Relaxed structures from a DFT study of AsH3 adsorbed on bare Ir(111)

They can include metastable forms and reference structures, such as a clean host or a free molecule. Learned potentials proposed many of the starting structures, and made any amorphous part.

A slab (AsH3Ir64), relaxed in r2SCAN+rVV10 with the first 32 atoms held:
68
Lattice="10.8437 0 0 -5.4218 9.3909 0 0 0 24" pbc="T T F"
Ir 0 1.565 5
Ir 2.711 1.565 5
Ir 5.422 1.565 5
Ir 8.133 1.565 5
Ir -1.355 3.913 5
Ir 1.355 3.913 5
Ir 4.066 3.913 5
Ir 6.777 3.913 5
Ir -2.711 6.261 5
Ir 0 6.261 5
Ir 2.711 6.261 5
Ir 5.422 6.261 5
Ir -4.066 8.608 5
Ir -1.355 8.608 5
Ir 1.355 8.608 5
Ir 4.066 8.608 5
Ir 1.355 0.783 7.213
Ir 4.066 0.783 7.213
Ir 6.777 0.783 7.213
Ir 9.488 0.783 7.213
Ir 0 3.13 7.213
Ir 2.711 3.13 7.213
Ir 5.422 3.13 7.213
Ir 8.133 3.13 7.213
Ir -1.355 5.478 7.213
Ir 1.355 5.478 7.213
Ir 4.066 5.478 7.213
Ir 6.777 5.478 7.213
Ir -2.711 7.826 7.213
Ir 0 7.826 7.213
Ir 2.711 7.826 7.213
Ir 5.422 7.826 7.213
Ir 5.425 -0.001 9.386
Ir -1.349 2.345 9.389
Ir 1.368 2.335 9.392
Ir 4.071 2.342 9.395
Ir 6.781 2.348 9.394
Ir -2.71 4.694 9.377
Ir 0.001 4.7 9.386
Ir 2.721 4.694 9.382
Ir 5.433 4.705 9.397
Ir -4.06 7.048 9.43
Ir 1.358 7.04 9.392
Ir 4.088 7.04 9.399
Ir -1.364 7.051 9.412
Ir -5.414 9.387 9.386
Ir -2.706 9.37 9.418
Ir 2.723 9.383 9.397
Ir -0.019 1.592 11.597
Ir 2.707 1.638 11.556
Ir 5.443 1.58 11.592
Ir 8.132 1.572 11.56
Ir -1.353 3.91 11.55
Ir 1.353 3.923 11.557
Ir 4.067 3.912 11.557
Ir 6.785 3.903 11.552
Ir -2.696 6.234 11.622
Ir 0.038 6.236 11.567
Ir 5.391 6.233 11.645
Ir 2.701 6.254 11.558
Ir 1.383 8.596 11.553
Ir 4.043 8.608 11.554
Ir -4.088 8.615 11.704
Ir -1.315 8.601 11.701
H 0.672 0.423 12.792
H 4.67 0.466 12.787
H 5.292 6.2 13.228
As -2.702 7.72 13.499

A slab (AsH3Ir64), relaxed in rev-vdW-DF2 with the first 32 atoms held:
68
Lattice="10.9141 0 0 -5.4571 9.4519 0 0 0 24.156" pbc="T T F"
Ir 0 1.575 5.033
Ir 2.729 1.575 5.033
Ir 5.457 1.575 5.033
Ir 8.186 1.575 5.033
Ir -1.364 3.938 5.033
Ir 1.364 3.938 5.033
Ir 4.092 3.938 5.033
Ir 6.821 3.938 5.033
Ir -2.729 6.302 5.033
Ir 0 6.302 5.033
Ir 2.729 6.302 5.033
Ir 5.457 6.302 5.033
Ir -4.092 8.664 5.033
Ir -1.364 8.664 5.033
Ir 1.364 8.664 5.033
Ir 4.092 8.664 5.033
Ir 1.364 0.788 7.26
Ir 4.092 0.788 7.26
Ir 6.821 0.788 7.26
Ir 9.55 0.788 7.26
Ir 0 3.15 7.26
Ir 2.729 3.15 7.26
Ir 5.457 3.15 7.26
Ir 8.186 3.15 7.26
Ir -1.364 5.514 7.26
Ir 1.364 5.514 7.26
Ir 4.092 5.514 7.26
Ir 6.821 5.514 7.26
Ir -2.729 7.877 7.26
Ir 0 7.877 7.26
Ir 2.729 7.877 7.26
Ir 5.457 7.877 7.26
Ir -1.357 2.364 9.451
Ir 1.369 2.364 9.452
Ir 4.099 2.361 9.452
Ir 6.827 2.36 9.452
Ir -2.718 4.725 9.452
Ir 0.006 4.734 9.472
Ir 2.73 4.725 9.452
Ir 5.462 4.722 9.451
Ir -4.083 7.085 9.453
Ir -1.35 7.081 9.471
Ir 1.36 7.08 9.472
Ir 4.094 7.084 9.452
Ir -5.451 9.449 9.45
Ir -2.72 9.446 9.453
Ir 0.006 9.444 9.452
Ir 2.732 9.445 9.451
Ir 0.004 1.571 11.639
Ir 2.732 1.573 11.638
Ir 5.463 1.576 11.639
Ir 8.192 1.572 11.639
Ir -1.375 3.918 11.636
Ir 1.384 3.915 11.638
Ir 4.099 3.935 11.641
Ir 6.824 3.933 11.639
Ir -2.75 6.295 11.638
Ir 2.759 6.296 11.638
Ir 5.461 6.3 11.638
Ir -4.092 8.664 11.639
Ir -1.369 8.687 11.638
Ir 1.376 8.683 11.636
Ir 4.099 8.663 11.639
Ir 0.005 6.298 11.743
As -0.008 6.309 14.14
H -1.158 7.01 14.842
H -0.043 4.971 14.859
H 1.166 6.958 14.855

A slab (AsH3Ir64), relaxed in vdW-DF2 with the first 32 atoms held:
68
Lattice="11.2731 0 0 -5.6365 9.7628 0 0 0 24.9504" pbc="T T F"
Ir 0 1.627 5.198
Ir 2.818 1.627 5.198
Ir 5.637 1.627 5.198
Ir 8.455 1.627 5.198
Ir -1.409 4.068 5.198
Ir 1.409 4.068 5.198
Ir 4.227 4.068 5.198
Ir 7.045 4.068 5.198
Ir -2.818 6.509 5.198
Ir 0 6.509 5.198
Ir 2.818 6.509 5.198
Ir 5.637 6.509 5.198
Ir -4.227 8.949 5.198
Ir -1.409 8.949 5.198
Ir 1.409 8.949 5.198
Ir 4.227 8.949 5.198
Ir 1.409 0.814 7.499
Ir 4.227 0.814 7.499
Ir 7.045 0.814 7.499
Ir 9.864 0.814 7.499
Ir 0 3.254 7.499
Ir 2.818 3.254 7.499
Ir 5.637 3.254 7.499
Ir 8.455 3.254 7.499
Ir -1.409 5.695 7.499
Ir 1.409 5.695 7.499
Ir 4.227 5.695 7.499
Ir 7.045 5.695 7.499
Ir -2.818 8.136 7.499
Ir 0 8.136 7.499
Ir 2.818 8.136 7.499
Ir 5.637 8.136 7.499
Ir -1.405 2.445 9.755
Ir 1.409 2.446 9.757
Ir 4.23 2.441 9.757
Ir 7.047 2.44 9.757
Ir -2.81 4.884 9.757
Ir 0.002 4.896 9.786
Ir 2.813 4.884 9.757
Ir 5.638 4.879 9.756
Ir -4.22 7.32 9.758
Ir -1.397 7.314 9.784
Ir 1.397 7.313 9.786
Ir 4.224 7.32 9.757
Ir -5.635 9.762 9.755
Ir -2.813 9.758 9.757
Ir 0.003 9.755 9.757
Ir 2.817 9.757 9.755
Ir 0 1.625 12.02
Ir 2.818 1.628 12.018
Ir 5.639 1.63 12.02
Ir 8.457 1.625 12.02
Ir -1.426 4.045 12.012
Ir 1.427 4.042 12.019
Ir 4.23 4.066 12.022
Ir 7.044 4.064 12.019
Ir -2.848 6.504 12.02
Ir 2.852 6.506 12.015
Ir 5.639 6.508 12.018
Ir -4.23 8.951 12.02
Ir -1.421 8.979 12.015
Ir 1.42 8.974 12.017
Ir 4.23 8.95 12.02
Ir 0.003 6.507 12.172
As -0.007 6.513 14.643
H -0.807 5.44 15.371
H 1.319 6.36 15.377
H -0.541 7.741 15.369

A slab (AsH3Ir64), relaxed in RPBE with the first 32 atoms held:
68
Lattice="10.9911 0 0 -5.4956 9.5186 0 0 0 24.3264" pbc="T T F"
Ir 0 1.586 5.068
Ir 2.748 1.586 5.068
Ir 5.496 1.586 5.068
Ir 8.244 1.586 5.068
Ir -1.373 3.966 5.068
Ir 1.373 3.966 5.068
Ir 4.121 3.966 5.068
Ir 6.869 3.966 5.068
Ir -2.748 6.346 5.068
Ir 0 6.346 5.068
Ir 2.748 6.346 5.068
Ir 5.496 6.346 5.068
Ir -4.121 8.725 5.068
Ir -1.373 8.725 5.068
Ir 1.373 8.725 5.068
Ir 4.121 8.725 5.068
Ir 1.373 0.794 7.311
Ir 4.121 0.794 7.311
Ir 6.869 0.794 7.311
Ir 9.617 0.794 7.311
Ir 0 3.173 7.311
Ir 2.748 3.173 7.311
Ir 5.496 3.173 7.311
Ir 8.244 3.173 7.311
Ir -1.373 5.553 7.311
Ir 1.373 5.553 7.311
Ir 4.121 5.553 7.311
Ir 6.869 5.553 7.311
Ir -2.748 7.932 7.311
Ir 0 7.932 7.311
Ir 2.748 7.932 7.311
Ir 5.496 7.932 7.311
Ir -1.366 2.381 9.514
Ir 1.378 2.382 9.516
Ir 4.128 2.377 9.514
Ir 6.874 2.377 9.514
Ir -2.737 4.758 9.515
Ir 0.005 4.77 9.538
Ir 2.748 4.759 9.515
Ir 5.5 4.755 9.514
Ir -4.112 7.134 9.516
Ir -1.358 7.13 9.537
Ir 1.368 7.129 9.538
Ir 4.122 7.134 9.516
Ir -5.49 9.515 9.513
Ir -2.739 9.512 9.516
Ir 0.006 9.51 9.515
Ir 2.75 9.512 9.514
Ir 0.003 1.581 11.717
Ir 2.751 1.583 11.715
Ir 5.5 1.588 11.716
Ir 8.249 1.584 11.716
Ir -1.385 3.946 11.714
Ir 1.394 3.941 11.713
Ir 4.127 3.963 11.718
Ir 6.87 3.962 11.717
Ir -2.772 6.34 11.714
Ir 2.777 6.341 11.717
Ir 5.498 6.345 11.715
Ir -4.122 8.725 11.717
Ir -1.379 8.748 11.717
Ir 1.386 8.746 11.711
Ir 4.127 8.726 11.716
Ir 0.005 6.343 11.856
As 0.002 6.348 14.269
H 0.634 5.176 15.002
H -1.333 6.39 14.996
H 0.702 7.487 14.994

A slab (AsH3Ir64), relaxed in rev-vdW-DF2 with the first 32 atoms held:
68
Lattice="10.9141 0 0 -5.4571 9.4519 0 0 0 24.156" pbc="T T F"
Ir 0 1.575 5.033
Ir 2.729 1.575 5.033
Ir 5.457 1.575 5.033
Ir 8.186 1.575 5.033
Ir -1.364 3.938 5.033
Ir 1.364 3.938 5.033
Ir 4.092 3.938 5.033
Ir 6.821 3.938 5.033
Ir -2.729 6.302 5.033
Ir 0 6.302 5.033
Ir 2.729 6.302 5.033
Ir 5.457 6.302 5.033
Ir -4.092 8.664 5.033
Ir -1.364 8.664 5.033
Ir 1.364 8.664 5.033
Ir 4.092 8.664 5.033
Ir 1.364 0.788 7.26
Ir 4.092 0.788 7.26
Ir 6.821 0.788 7.26
Ir 9.55 0.788 7.26
Ir 0 3.15 7.26
Ir 2.729 3.15 7.26
Ir 5.457 3.15 7.26
Ir 8.186 3.15 7.26
Ir -1.364 5.514 7.26
Ir 1.364 5.514 7.26
Ir 4.092 5.514 7.26
Ir 6.821 5.514 7.26
Ir -2.729 7.877 7.26
Ir 0 7.877 7.26
Ir 2.729 7.877 7.26
Ir 5.457 7.877 7.26
Ir -1.356 2.369 9.447
Ir 1.373 2.359 9.434
Ir 6.823 2.364 9.445
Ir -1.359 7.081 9.449
Ir 2.733 9.438 9.448
Ir 2.738 -0.001 9.453
Ir 4.095 2.374 9.455
Ir -2.719 4.722 9.454
Ir 0.021 4.73 9.475
Ir 2.736 4.725 9.491
Ir 5.449 4.722 9.461
Ir 1.37 7.067 9.48
Ir 4.098 7.079 9.45
Ir 6.824 7.08 9.453
Ir -5.452 9.442 9.451
Ir 0.008 9.447 9.451
Ir 0.006 1.573 11.627
Ir 2.72 1.569 11.628
Ir 5.47 1.565 11.632
Ir 8.197 1.566 11.633
Ir -1.393 3.887 11.635
Ir 6.836 3.928 11.635
Ir -4.083 8.68 11.634
Ir -1.365 8.695 11.631
Ir 1.355 8.713 11.636
Ir 1.363 3.897 11.711
Ir 4.135 3.899 11.72
Ir -2.754 6.305 11.671
Ir 2.722 6.31 11.738
Ir 5.503 6.294 11.659
Ir 4.096 8.697 11.656
Ir -0.01 6.324 11.78
H 4.116 7.031 12.7
H -1.383 6.357 12.875
H 4.213 3.833 13.318
As 1.388 5.441 13.594

A slab (AsH3Ir64), relaxed in vdW-DF2 with the first 32 atoms held:
68
Lattice="11.2731 0 0 -5.6365 9.7628 0 0 0 24.9504" pbc="T T F"
Ir 0 1.627 5.198
Ir 2.818 1.627 5.198
Ir 5.637 1.627 5.198
Ir 8.455 1.627 5.198
Ir -1.409 4.068 5.198
Ir 1.409 4.068 5.198
Ir 4.227 4.068 5.198
Ir 7.045 4.068 5.198
Ir -2.818 6.509 5.198
Ir 0 6.509 5.198
Ir 2.818 6.509 5.198
Ir 5.637 6.509 5.198
Ir -4.227 8.949 5.198
Ir -1.409 8.949 5.198
Ir 1.409 8.949 5.198
Ir 4.227 8.949 5.198
Ir 1.409 0.814 7.499
Ir 4.227 0.814 7.499
Ir 7.045 0.814 7.499
Ir 9.864 0.814 7.499
Ir 0 3.254 7.499
Ir 2.818 3.254 7.499
Ir 5.637 3.254 7.499
Ir 8.455 3.254 7.499
Ir -1.409 5.695 7.499
Ir 1.409 5.695 7.499
Ir 4.227 5.695 7.499
Ir 7.045 5.695 7.499
Ir -2.818 8.136 7.499
Ir 0 8.136 7.499
Ir 2.818 8.136 7.499
Ir 5.637 8.136 7.499
Ir 1.418 2.44 9.736
Ir 7.042 2.446 9.745
Ir -1.401 2.451 9.748
Ir 2.82 9.745 9.748
Ir 2.827 -0.001 9.758
Ir 4.224 2.456 9.758
Ir -2.811 4.88 9.762
Ir 0.025 4.888 9.785
Ir 2.823 4.881 9.807
Ir 5.62 4.878 9.771
Ir -1.407 7.311 9.759
Ir 1.413 7.294 9.794
Ir 4.229 7.306 9.761
Ir 7.044 7.308 9.762
Ir 0.006 9.755 9.755
Ir 5.64 9.752 9.752
Ir 0.008 1.628 12.005
Ir 2.801 1.622 12.004
Ir 5.652 1.609 12.004
Ir 8.462 1.618 12.009
Ir -1.447 3.998 12.009
Ir 7.062 4.053 12.014
Ir -4.227 8.967 12.013
Ir -1.411 8.989 12.006
Ir 1.405 9.004 12.014
Ir 4.224 8.993 12.003
Ir 1.4 4.017 12.118
Ir 4.278 3.993 12.128
Ir -2.861 6.516 12.06
Ir 5.675 6.516 12.056
Ir -0.012 6.546 12.197
Ir 2.821 6.54 12.184
H -1.445 6.518 13.246
H 4.26 6.657 13.228
H 4.323 3.896 13.735
As 1.407 5.616 14.032

A slab (AsH3Ir64), relaxed in RPBE with the first 32 atoms held:
68
Lattice="10.9911 0 0 -5.4956 9.5186 0 0 0 24.3264" pbc="T T F"
Ir 0 1.586 5.068
Ir 2.748 1.586 5.068
Ir 5.496 1.586 5.068
Ir 8.244 1.586 5.068
Ir -1.373 3.966 5.068
Ir 1.373 3.966 5.068
Ir 4.121 3.966 5.068
Ir 6.869 3.966 5.068
Ir -2.748 6.346 5.068
Ir 0 6.346 5.068
Ir 2.748 6.346 5.068
Ir 5.496 6.346 5.068
Ir -4.121 8.725 5.068
Ir -1.373 8.725 5.068
Ir 1.373 8.725 5.068
Ir 4.121 8.725 5.068
Ir 1.373 0.794 7.311
Ir 4.121 0.794 7.311
Ir 6.869 0.794 7.311
Ir 9.617 0.794 7.311
Ir 0 3.173 7.311
Ir 2.748 3.173 7.311
Ir 5.496 3.173 7.311
Ir 8.244 3.173 7.311
Ir -1.373 5.553 7.311
Ir 1.373 5.553 7.311
Ir 4.121 5.553 7.311
Ir 6.869 5.553 7.311
Ir -2.748 7.932 7.311
Ir 0 7.932 7.311
Ir 2.748 7.932 7.311
Ir 5.496 7.932 7.311
Ir 2.757 0 9.518
Ir -1.365 2.387 9.51
Ir 1.383 2.376 9.498
Ir 4.123 2.392 9.518
Ir 6.871 2.382 9.507
Ir -2.739 4.755 9.518
Ir 0.022 4.764 9.539
Ir 5.486 4.755 9.524
Ir -1.369 7.131 9.512
Ir 1.379 7.116 9.544
Ir 4.126 7.128 9.513
Ir 6.871 7.13 9.517
Ir -5.491 9.509 9.515
Ir 0.008 9.514 9.516
Ir 2.751 9.504 9.511
Ir 2.755 4.759 9.556
Ir 0.005 1.584 11.705
Ir 2.738 1.581 11.706
Ir 5.508 1.576 11.709
Ir 8.255 1.576 11.71
Ir -1.405 3.912 11.713
Ir 6.884 3.958 11.712
Ir 5.541 6.339 11.739
Ir -4.112 8.742 11.712
Ir -1.375 8.758 11.709
Ir 1.363 8.777 11.714
Ir 4.125 8.758 11.734
Ir 1.371 3.925 11.798
Ir 4.167 3.923 11.807
Ir -2.774 6.349 11.751
Ir 2.741 6.355 11.827
Ir -0.013 6.369 11.871
H 4.138 7.089 12.763
H -1.389 6.41 12.948
H 4.252 3.845 13.399
As 1.396 5.48 13.684
